Relaxed structures from a DFT study of interstitial O in a stack of orthorhombic Hf0.5Zr0.5O2 between W(001) electrodes

They can include metastable forms and reference structures, such as a clean host or a free molecule. Learned potentials proposed many of the starting structures, and made any amorphous part.

A periodic cell (Hf30O121W78Zr30), relaxed in r2SCAN:
259
Lattice="11.3919 0 0 0.3881 11.6729 0 0.2704 -0.4301 26.0584" pbc="T T T"
W 8.317 4.215 0.047
W 10.211 6.92 0.027
W 9.491 11.435 0.044
W 10.888 2.402 0.074
W 3.999 3.302 0.071
W 11.287 0.183 1.447
W 8.703 1.998 1.417
W 10.57 4.694 1.425
W 7.999 6.494 1.431
W 1.004 7.394 1.445
W 9.828 9.158 1.421
W 2.822 10.034 1.43
W 7.262 10.963 1.415
W 4.248 1.103 1.537
W 1.731 2.895 1.45
W 6.168 3.786 1.455
W 3.61 5.539 1.493
W 5.454 8.315 1.471
W 6.506 1.547 3.049
W 3.22 7.806 3.042
W 5.039 10.516 3.034
W 2.096 0.647 3.089
W 10.925 2.45 3.084
W 3.939 3.343 3.118
W 8.365 4.242 3.092
W 1.362 5.115 3.057
W 5.806 6.04 3.057
W 10.195 6.934 3.087
W 7.636 8.727 3.063
W 0.65 9.612 3.094
W 9.479 11.404 3.071
W 7.267 10.976 4.524
W 11.309 0.191 4.596
W 4.312 1.105 4.598
W 8.717 1.998 4.569
W 1.755 2.89 4.598
W 6.152 3.798 4.606
W 10.55 4.7 4.601
W 3.575 5.582 4.617
W 7.985 6.495 4.595
W 1 7.366 4.593
W 5.425 8.279 4.595
W 9.844 9.163 4.619
W 2.853 10.071 4.585
W 5.063 10.526 6.144
W 6.549 1.591 6.212
W 10.925 2.452 6.186
W 8.329 4.251 6.229
W 1.335 5.082 6.213
W 5.778 6.021 6.181
W 3.193 7.81 6.152
W 7.617 8.739 6.209
W 0.712 9.617 6.235
W 9.474 11.387 6.168
W 2.111 0.635 6.262
W 3.956 3.375 6.263
W 10.181 6.925 6.287
W 7.257 10.986 7.471
W 4.329 1.122 7.602
W 11.199 0.142 7.678
W 8.948 2.015 7.676
W 1.738 2.868 7.652
W 6.144 3.899 7.749
W 10.414 4.649 7.732
W 7.903 6.535 7.666
W 1.046 7.315 7.656
W 5.232 8.166 7.709
W 3.051 10.003 7.715
W 3.557 5.612 7.816
W 10.088 9.362 7.817
O 9.929 1.045 9.299
O 2.029 6.292 9.27
O 4.668 6.964 9.264
O 7.426 11.356 9.353
O 8.009 7.469 9.485
O 4.398 0.944 9.612
O 0.976 2.504 9.633
O 6.055 3.375 9.725
O 11.025 4.859 9.739
O 3.097 10.325 9.681
Hf 2.354 0.72 9.768
O 9.692 9.723 9.786
Hf 7.68 9.455 10.131
Hf 1.75 4.395 10.192
Hf 9.063 5.886 10.19
Hf 6.309 1.372 10.26
Hf 10.377 2.844 10.293
Hf 5.383 5.208 10.39
Hf 4.218 8.769 10.384
Hf 0.859 7.503 10.542
Hf 11.01 11.145 10.511
O 3.515 4.58 11.28
O 5.975 9.128 11.306
O 1.083 -0.086 11.388
O 10.431 6.921 11.382
O 11.768 9.26 11.411
O 2.64 1.979 11.517
O 7.842 2.149 11.472
O 9.368 4.278 11.535
O 7.322 5.836 11.479
O 2.605 8.12 11.572
O 7.425 11.242 11.642
O 4.854 6.865 11.698
O 10.385 1.367 11.801
O 1.361 5.922 11.839
O 0.497 3.552 11.89
O 8.249 8.498 12.028
O 5.26 1.321 12.107
O 3.908 10.395 12.085
O 5.714 4.07 12.246
O 9.974 10.696 12.289
Zr 0.938 1.651 12.708
Zr 4.09 2.878 12.717
Zr 7.649 3.913 12.732
Zr 2.046 9.954 12.713
Zr 8.465 0.62 12.795
Zr 10.982 5.181 12.834
Zr 3.243 6.276 12.802
Zr 6.552 7.527 12.752
Zr 10.101 8.702 12.772
Zr 5.718 10.979 12.787
O 1.041 -0.069 13.971
O 9.443 4.455 14.039
O 3.41 4.585 13.984
O 10.389 6.937 13.955
O 0.536 9.093 14.022
O 5.907 9.225 13.973
O 7.058 -0.228 14.133
O 2.581 2.09 14.053
O 7.923 2.3 14.062
O 4.985 6.742 14.137
O 2.532 7.311 14.44
O 11.518 2.642 14.467
O 7.031 4.966 14.517
O 0.793 5.243 14.531
O 7.695 7.539 14.527
O 4.608 0.223 14.592
O 9.738 0.593 14.575
O 5.213 2.888 14.64
O 9.49 9.531 14.638
O 3.169 9.874 14.598
Hf 2.713 0.203 15.326
Hf 9.657 2.562 15.314
Hf 1.852 3.634 15.317
Hf 5.138 4.887 15.313
Hf 8.721 5.989 15.317
Hf 0.644 7.279 15.298
Hf 4.258 8.328 15.337
Hf 7.566 9.578 15.306
Hf 11.18 10.679 15.263
Hf 6.295 1.337 15.358
O 3.364 4.4 16.55
O 10.292 6.726 16.467
O 5.787 9.069 16.548
O 2.453 1.893 16.567
O 7.838 2.075 16.599
O 9.355 4.246 16.566
O 11.816 8.91 16.636
O 7.304 11.226 16.595
O 1.301 11.391 16.551
O 4.893 6.569 16.656
O 10.304 1.647 17.048
O 0.692 3.644 17.038
O 1.339 6.308 17.042
O 8.215 8.623 17.047
O 10.05 10.683 16.994
O 5.174 1.331 17.108
O 5.819 3.988 17.108
O 7.627 6 17.111
O 3.114 8.33 17.071
O 3.725 10.965 17.106
Zr 8.611 0.51 17.832
Zr 10.988 5.181 17.763
Zr 10.064 8.697 17.835
Zr 0.787 1.577 17.867
Zr 4.098 2.873 17.884
Zr 7.686 3.958 17.884
Zr 3.185 6.331 17.893
Zr 6.517 7.542 17.875
Zr 2.031 9.862 17.91
Zr 5.613 10.992 17.856
O 10.414 6.964 18.96
O 7.038 -0.161 19.101
O 1.156 -0.057 19.13
O 2.563 2.18 19.117
O 9.521 4.453 19.126
O 3.532 4.654 19.107
O 5.939 9.331 19.122
O 7.982 2.306 19.188
O 5.073 6.861 19.277
O 0.554 9.158 19.363
O 9.447 9.793 19.445
O 9.803 0.605 19.5
O 0.854 5.258 19.524
O 4.655 0.319 19.622
O 11.511 2.614 19.576
O 7.839 7.668 19.568
O 3.337 9.838 19.62
O 5.279 2.906 19.683
O 7.062 4.965 19.671
O 2.637 7.307 19.659
Hf 0.664 7.213 20.235
Hf 8.836 6.082 20.318
Hf 7.596 9.676 20.256
Hf 2.819 0.065 20.448
Hf 6.433 1.343 20.431
Hf 9.648 2.562 20.417
Hf 1.79 3.643 20.358
Hf 5.137 5.004 20.377
Hf 4.346 8.363 20.62
Hf 11.123 10.757 20.57
O 10.409 6.699 21.43
O 3.284 4.436 21.648
O 7.55 11.196 21.598
O 2.536 1.831 21.652
O 9.459 4.325 21.725
O 6.178 8.929 21.719
O 1.467 11.214 21.694
O 7.939 2.209 21.78
O 10.297 1.039 21.873
O 4.855 6.519 21.893
O 10.408 9.562 21.925
O 0.566 3.431 22.03
O 5.785 3.896 22.024
O 7.679 6.267 22.019
O 1.321 6.435 21.989
O 5.258 1.2 22.12
O 4.106 10.793 22.096
O 3.111 8.284 22.274
Zr 4.155 2.794 22.571
Zr 7.602 4.311 22.723
Zr 0.784 1.353 22.753
Zr 11.18 5.317 22.782
Zr 3.059 6.295 23.044
Zr 6.026 10.973 22.981
Zr 6.415 7.423 23.341
Zr 8.889 1.235 23.507
Zr 2.859 9.887 23.617
Zr 10.203 8.935 23.919
O 6.962 0.659 24.024
O 1.516 5.051 23.996
O 8.051 8.48 23.96
O 0.932 9.23 24.016
O 1.95 0.311 24.093
O 6.594 5.439 24.13
O 10.378 6.652 24.098
O 5.193 9.386 24.113
O 9.789 11.015 24.094
O 10.861 1.904 24.206
O 8.514 3.27 24.203
O 3.827 3.407 24.343
W 6.452 0.831 25.901
W 1.771 5.02 25.906
W 5.174 10.224 25.92
W 2.447 0.103 26.022
W 6.001 5.824 25.958
W 3.633 7.13 25.97
W 7.861 8.286 26.018
W 0.954 9.2 26.032

A periodic cell (Hf30O121W78Zr30), relaxed in r2SCAN:
259
Lattice="11.3919 0 0 0.3881 11.6729 0 0.2704 -0.4301 26.0584" pbc="T T T"
W 10.168 6.87 0.03
W 9.444 11.39 0.048
W 10.828 2.348 0.076
W 3.919 3.247 0.089
W 8.258 4.181 0.053
W 8.64 1.948 1.425
W 10.511 4.641 1.425
W 7.942 6.451 1.45
W 9.767 9.105 1.44
W 2.766 9.986 1.44
W 7.204 10.91 1.429
W 11.231 0.13 1.457
W 4.195 1.052 1.548
W 1.667 2.846 1.458
W 6.099 3.741 1.453
W 3.548 5.495 1.505
W 0.95 7.349 1.471
W 5.393 8.265 1.506
W 2.037 0.583 3.105
W 6.439 1.493 3.058
W 10.857 2.391 3.084
W 3.87 3.293 3.128
W 8.289 4.187 3.083
W 1.295 5.068 3.063
W 5.734 5.992 3.07
W 10.127 6.879 3.087
W 3.158 7.76 3.071
W 7.572 8.678 3.09
W 0.589 9.553 3.112
W 4.979 10.454 3.067
W 9.42 11.349 3.075
W 7.206 10.925 4.539
W 11.243 0.129 4.602
W 4.241 1.041 4.615
W 8.656 1.947 4.58
W 1.685 2.829 4.598
W 6.077 3.745 4.593
W 10.467 4.627 4.59
W 3.503 5.531 4.637
W 7.904 6.437 4.62
W 0.938 7.308 4.63
W 9.788 9.103 4.645
W 2.787 10.008 4.613
W 5.36 8.216 4.651
W 6.476 1.547 6.209
W 10.866 2.38 6.174
W 8.224 4.183 6.222
W 1.238 5.02 6.204
W 5.699 5.934 6.195
W 10.064 6.798 6.225
W 3.119 7.76 6.214
W 4.99 10.434 6.196
W 9.424 11.36 6.166
W 2.036 0.564 6.288
W 3.87 3.326 6.272
W 7.606 8.733 6.258
W 0.613 9.556 6.277
W 7.199 11.009 7.473
W 4.289 1.094 7.602
W 11.128 0.131 7.678
W 8.916 1.95 7.705
W 1.658 2.839 7.673
W 6.064 3.772 7.725
W 10.299 4.532 7.719
W 0.847 7.206 7.673
W 2.911 9.969 7.716
W 3.399 5.615 7.81
W 7.813 6.644 7.76
W 5.347 7.892 7.842
W 9.959 9.005 7.864
O 9.854 0.989 9.331
O 1.921 6.144 9.291
O 4.393 6.857 9.296
O 10.872 7.589 9.256
O 7.046 11.125 9.382
O 4.374 0.998 9.607
O 0.821 2.431 9.636
Hf 2.324 0.739 9.722
O 6.024 3.416 9.721
O 10.943 4.793 9.688
O 9.591 9.86 9.722
O 3.133 10.322 9.686
Hf 7.678 9.247 9.907
Hf 6.341 1.361 10.203
Hf 9.288 6.157 10.151
Hf 1.763 4.215 10.315
Hf 5.589 5.346 10.327
Hf 10.18 2.864 10.353
Hf 4.289 8.82 10.403
Hf 0.976 7.432 10.635
Hf 10.995 11.125 10.557
O 3.626 4.674 11.2
O 6.087 9.244 11.294
O 1.137 -0.039 11.384
O 2.593 2.252 11.392
O 7.999 2.285 11.359
O 7.404 5.946 11.447
O 11.804 9.27 11.411
O 9.383 4.465 11.529
O 7.09 -0.167 11.617
O 2.694 8.136 11.63
O 10.613 6.872 11.66
O 4.975 6.97 11.651
O 8.406 8.344 11.712
O 10.414 1.329 11.818
O 0.39 3.553 11.89
O 1.47 5.85 11.909
O 5.249 1.414 12.053
O 3.972 10.438 12.08
O 5.788 4.204 12.235
O 9.947 10.672 12.305
Zr 4.152 2.993 12.636
Zr 0.972 1.698 12.685
Zr 7.718 4.017 12.707
Zr 6.652 7.603 12.688
Zr 2.094 9.994 12.703
Zr 5.8 11.054 12.746
Zr 8.524 0.708 12.767
Zr 3.372 6.31 12.765
Zr 10.133 8.696 12.817
Zr 11.037 5.213 12.917
O 5.988 9.282 13.935
O 1.08 -0.034 13.955
O 2.64 2.115 13.97
O 7.963 2.355 14.016
O 3.458 4.623 13.961
O 0.581 9.118 14.016
O 7.112 -0.188 14.115
O 9.483 4.483 14.066
O 5.065 6.782 14.102
O 10.43 6.971 14.092
O 2.595 7.313 14.437
O 7.817 7.604 14.415
O 11.565 2.673 14.455
O 7.097 5.024 14.54
O 4.659 0.259 14.569
O 9.777 0.633 14.582
O 5.267 2.938 14.601
O 0.841 5.269 14.614
O 9.531 9.571 14.646
O 3.213 9.901 14.578
Hf 2.764 0.23 15.294
Hf 6.329 1.383 15.332
Hf 9.691 2.597 15.311
Hf 1.916 3.646 15.303
Hf 5.198 4.921 15.295
Hf 8.782 6.047 15.334
Hf 0.724 7.303 15.337
Hf 4.3 8.351 15.312
Hf 7.6 9.633 15.3
Hf 11.216 10.714 15.257
O 0.953 -0.244 16.535
O 2.503 1.92 16.528
O 3.408 4.437 16.535
O 10.338 6.759 16.537
O 5.83 9.101 16.521
O 7.878 2.113 16.572
O 9.402 4.281 16.576
O 4.94 6.606 16.638
O 11.856 8.949 16.639
O 7.342 11.266 16.587
O 0.747 3.666 17.038
O 3.15 8.358 17.049
O 8.251 8.635 17.023
O 10.087 10.707 16.998
O 5.211 1.366 17.088
O 10.334 1.679 17.05
O 5.855 4.017 17.099
O 7.662 6.037 17.113
O 1.375 6.346 17.102
O 3.76 10.992 17.085
Zr 8.64 0.538 17.819
Zr 0.829 1.602 17.844
Zr 11.028 5.194 17.785
Zr 10.101 8.705 17.83
Zr 5.643 11.022 17.841
Zr 4.13 2.904 17.873
Zr 7.723 3.988 17.875
Zr 3.237 6.361 17.893
Zr 6.545 7.574 17.87
Zr 2.059 9.891 17.897
O 10.43 6.987 18.995
O 7.063 -0.14 19.098
O 1.192 -0.034 19.114
O 2.583 2.213 19.093
O 9.541 4.473 19.137
O 3.558 4.678 19.101
O 5.965 9.357 19.103
O 8.002 2.328 19.176
O 5.092 6.884 19.27
O 0.578 9.176 19.36
O 9.459 9.796 19.443
O 9.81 0.614 19.501
O 4.666 0.331 19.607
O 11.523 2.62 19.561
O 0.859 5.267 19.564
O 7.848 7.682 19.575
O 3.357 9.845 19.611
O 5.293 2.918 19.681
O 7.075 4.981 19.663
O 2.655 7.315 19.669
Hf 8.848 6.096 20.327
Hf 0.678 7.233 20.253
Hf 7.611 9.689 20.253
Hf 2.835 0.065 20.447
Hf 6.448 1.353 20.423
Hf 9.667 2.567 20.415
Hf 1.794 3.643 20.358
Hf 5.157 5.019 20.372
Hf 4.348 8.372 20.625
Hf 11.121 10.755 20.57
O 10.414 6.705 21.452
O 2.531 1.827 21.641
O 3.282 4.44 21.649
O 7.56 11.199 21.607
O 9.459 4.324 21.734
O 6.183 8.936 21.717
O 1.468 11.215 21.682
O 7.94 2.207 21.773
O 10.292 1.027 21.873
O 4.854 6.522 21.891
O 10.416 9.557 21.927
O 0.555 3.416 22.024
O 5.789 3.901 22.021
O 7.674 6.264 22.025
O 1.318 6.451 22.015
O 5.255 1.188 22.102
O 4.099 10.783 22.101
O 3.111 8.282 22.276
Zr 4.159 2.786 22.544
Zr 7.604 4.304 22.726
Zr 0.777 1.341 22.754
Zr 11.178 5.308 22.783
Zr 3.055 6.29 23.044
Zr 6.02 10.957 22.977
Zr 6.403 7.411 23.343
Zr 8.865 1.206 23.499
Zr 2.845 9.869 23.629
Zr 10.185 8.909 23.922
O 6.931 0.644 24.039
O 1.515 5.028 23.995
O 8.036 8.453 23.978
O 0.919 9.194 24.027
O 1.914 0.276 24.105
O 6.575 5.423 24.133
O 10.338 6.609 24.108
O 5.187 9.367 24.111
O 9.743 10.982 24.097
O 10.832 1.87 24.205
O 8.481 3.236 24.207
O 3.798 3.289 24.336
W 6.423 0.775 25.92
W 1.719 4.991 25.909
W 5.14 10.177 25.933
W 2.398 0.065 26.041
W 5.954 5.792 25.956
W 3.6 7.095 25.983
W 7.805 8.242 26.035
W 0.891 9.154 26.044

A periodic cell (Hf30O121W78Zr30), relaxed in r2SCAN:
259
Lattice="11.3919 0 0 0.3881 11.6729 0 0.2704 -0.4301 26.0584" pbc="T T T"
W 10.181 6.853 0.03
W 9.449 11.369 0.048
W 10.836 2.35 0.077
W 3.942 3.238 0.075
W 8.271 4.154 0.057
W 11.232 0.121 1.448
W 8.65 1.928 1.421
W 10.523 4.628 1.436
W 7.954 6.426 1.444
W 9.782 9.088 1.431
W 2.778 9.976 1.423
W 7.217 10.889 1.432
W 4.2 1.037 1.534
W 1.675 2.828 1.452
W 6.113 3.716 1.453
W 3.558 5.471 1.491
W 0.962 7.336 1.454
W 5.408 8.25 1.477
W 6.449 1.461 3.049
W 3.178 7.745 3.045
W 2.04 0.576 3.086
W 10.868 2.381 3.092
W 3.876 3.272 3.114
W 8.31 4.162 3.095
W 1.312 5.053 3.056
W 5.757 5.968 3.058
W 10.147 6.864 3.09
W 7.59 8.646 3.094
W 0.598 9.549 3.088
W 4.996 10.441 3.05
W 9.419 11.326 3.083
W 11.248 0.132 4.594
W 4.248 1.019 4.59
W 8.653 1.896 4.569
W 1.681 2.823 4.597
W 6.083 3.702 4.584
W 10.494 4.633 4.613
W 3.522 5.517 4.619
W 7.934 6.397 4.619
W 0.96 7.304 4.603
W 5.382 8.198 4.605
W 9.793 9.083 4.63
W 2.803 10.007 4.574
W 7.212 10.873 4.567
W 2.052 0.576 6.249
W 6.458 1.472 6.191
W 10.849 2.395 6.215
W 3.868 3.292 6.238
W 8.267 4.085 6.211
W 1.28 5.027 6.209
W 5.721 5.909 6.187
W 3.154 7.776 6.165
W 0.662 9.574 6.209
W 4.997 10.432 6.181
W 9.423 11.294 6.181
W 10.144 6.883 6.267
W 7.597 8.6 6.286
W 7.221 10.854 7.549
W 4.28 1.046 7.597
W 6.028 3.699 7.645
W 11.155 0.099 7.657
W 8.793 1.875 7.687
W 1.652 2.825 7.65
W 7.892 6.169 7.699
W 0.968 7.291 7.674
W 5.29 8.146 7.654
W 2.884 9.998 7.698
W 10.362 4.761 7.757
W 3.446 5.586 7.8
W 10.114 9.226 7.848
O 4.516 7.005 9.204
O 7.377 0.003 9.284
O 10.001 0.989 9.271
O 1.968 6.227 9.27
O 4.435 0.901 9.609
O 0.964 2.475 9.64
O 6.012 3.432 9.659
O 11.023 4.808 9.734
O 7.246 6.186 9.656
O 3.122 10.32 9.67
Hf 2.383 0.71 9.774
O 9.709 9.627 9.794
Hf 6.326 1.486 10.235
Hf 10.364 2.813 10.232
Hf 5.354 5.303 10.172
Hf 7.725 9.823 10.246
Hf 1.761 4.357 10.255
Hf 4.294 8.808 10.322
Hf 9.106 5.875 10.404
Hf 11.042 11.114 10.507
Hf 0.941 7.519 10.561
O 3.54 4.657 11.281
O 5.999 9.24 11.306
O 1.1 -0.055 11.372
O 10.513 6.948 11.418
O 11.813 9.278 11.446
O 2.661 2.094 11.463
O 7.835 2.204 11.496
O 9.382 4.216 11.504
O 5.025 6.882 11.621
O 2.709 8.147 11.56
O 7.373 11.366 11.588
O 10.407 1.383 11.785
O 0.506 3.582 11.902
O 1.417 5.948 11.874
O 8.306 8.568 11.894
O 5.264 1.414 12.114
O 5.798 4.223 12.144
O 3.903 10.537 12.089
O 7.848 6.018 12.205
O 9.903 10.715 12.204
Zr 0.98 1.695 12.688
Zr 4.145 2.99 12.675
Zr 2.087 9.986 12.726
Zr 8.509 0.707 12.789
Zr 7.662 3.992 12.803
Zr 3.367 6.326 12.754
Zr 6.643 7.597 12.751
Zr 10.126 8.729 12.777
Zr 5.697 11.062 12.805
Zr 11.056 5.192 12.916
O 1.083 -0.027 13.957
O 2.636 2.133 14.014
O 3.453 4.646 13.979
O 10.445 6.986 13.976
O 0.56 9.153 14.034
O 5.951 9.306 13.978
O 7.094 -0.158 14.103
O 7.983 2.344 14.091
O 9.512 4.475 14.076
O 5.043 6.79 14.108
O 2.575 7.353 14.399
O 9.797 0.64 14.537
O 11.569 2.683 14.453
O 4.646 0.274 14.617
O 5.272 2.948 14.587
O 0.838 5.283 14.578
O 7.729 7.622 14.579
O 9.511 9.595 14.604
O 3.212 9.914 14.592
O 7.081 4.942 14.682
Hf 2.742 0.245 15.318
Hf 9.707 2.609 15.323
Hf 1.907 3.655 15.315
Hf 5.167 4.93 15.335
Hf 8.75 6.041 15.313
Hf 0.704 7.329 15.309
Hf 4.298 8.364 15.326
Hf 7.595 9.642 15.313
Hf 11.207 10.727 15.267
Hf 6.335 1.397 15.352
O 0.944 -0.24 16.543
O 10.324 6.775 16.474
O 5.81 9.121 16.549
O 2.486 1.93 16.552
O 7.873 2.124 16.608
O 9.4 4.288 16.581
O 3.396 4.434 16.554
O 4.925 6.618 16.649
O 11.844 8.956 16.639
O 7.33 11.288 16.588
O 10.334 1.667 17.045
O 0.719 3.675 17.027
O 3.132 8.363 17.05
O 10.063 10.717 16.982
O 5.203 1.38 17.103
O 5.831 4.027 17.14
O 7.681 6.053 17.148
O 1.367 6.35 17.061
O 8.236 8.686 17.066
O 3.746 11.004 17.104
Zr 8.628 0.547 17.834
Zr 11.009 5.215 17.762
Zr 10.092 8.723 17.834
Zr 5.634 11.03 17.848
Zr 0.817 1.61 17.862
Zr 4.123 2.905 17.9
Zr 7.718 4 17.877
Zr 3.215 6.368 17.901
Zr 6.545 7.585 17.877
Zr 2.053 9.894 17.905
O 10.425 6.992 18.97
O 7.054 -0.132 19.105
O 1.184 -0.029 19.123
O 2.568 2.227 19.108
O 9.539 4.481 19.136
O 3.552 4.69 19.112
O 5.956 9.368 19.121
O 7.996 2.338 19.192
O 5.09 6.894 19.278
O 0.567 9.182 19.36
O 9.459 9.818 19.443
O 9.815 0.626 19.5
O 0.86 5.279 19.535
O 4.656 0.342 19.612
O 11.514 2.635 19.564
O 7.846 7.693 19.587
O 3.349 9.848 19.614
O 5.276 2.921 19.71
O 7.072 4.981 19.676
O 2.645 7.328 19.661
Hf 0.669 7.235 20.244
Hf 8.837 6.099 20.326
Hf 7.61 9.695 20.258
Hf 6.445 1.358 20.435
Hf 9.662 2.579 20.422
Hf 1.785 3.662 20.362
Hf 5.154 5.027 20.381
Hf 2.831 0.064 20.457
Hf 4.352 8.382 20.631
Hf 11.117 10.767 20.575
O 10.409 6.712 21.441
O 2.525 1.829 21.646
O 7.561 11.204 21.611
O 9.456 4.33 21.733
O 3.28 4.445 21.653
O 6.187 8.937 21.723
O 1.464 11.213 21.686
O 7.939 2.209 21.783
O 10.291 1.026 21.873
O 4.853 6.528 21.895
O 10.403 9.561 21.922
O 0.546 3.42 22.022
O 5.787 3.907 22.031
O 7.673 6.265 22.027
O 1.316 6.432 21.993
O 5.25 1.184 22.111
O 4.099 10.771 22.097
O 3.1 8.276 22.272
Zr 4.157 2.787 22.541
Zr 7.603 4.305 22.731
Zr 0.776 1.341 22.758
Zr 11.175 5.31 22.779
Zr 3.051 6.287 23.042
Zr 6.019 10.955 22.982
Zr 6.4 7.41 23.349
Zr 8.867 1.202 23.504
Zr 2.842 9.859 23.63
Zr 10.183 8.905 23.909
O 6.935 0.643 24.036
O 1.51 5.027 23.988
O 8.039 8.445 23.977
O 0.913 9.183 24.014
O 1.916 0.269 24.098
O 6.577 5.424 24.132
O 10.342 6.611 24.107
O 5.187 9.353 24.103
O 9.747 10.976 24.095
O 10.833 1.87 24.205
O 8.488 3.236 24.208
O 3.789 3.285 24.331
W 6.425 0.765 25.917
W 1.72 4.975 25.904
W 5.147 10.166 25.921
W 2.397 0.049 26.03
W 5.962 5.772 25.959
W 3.598 7.081 25.976
W 7.821 8.224 26.036
W 0.908 9.151 26.033
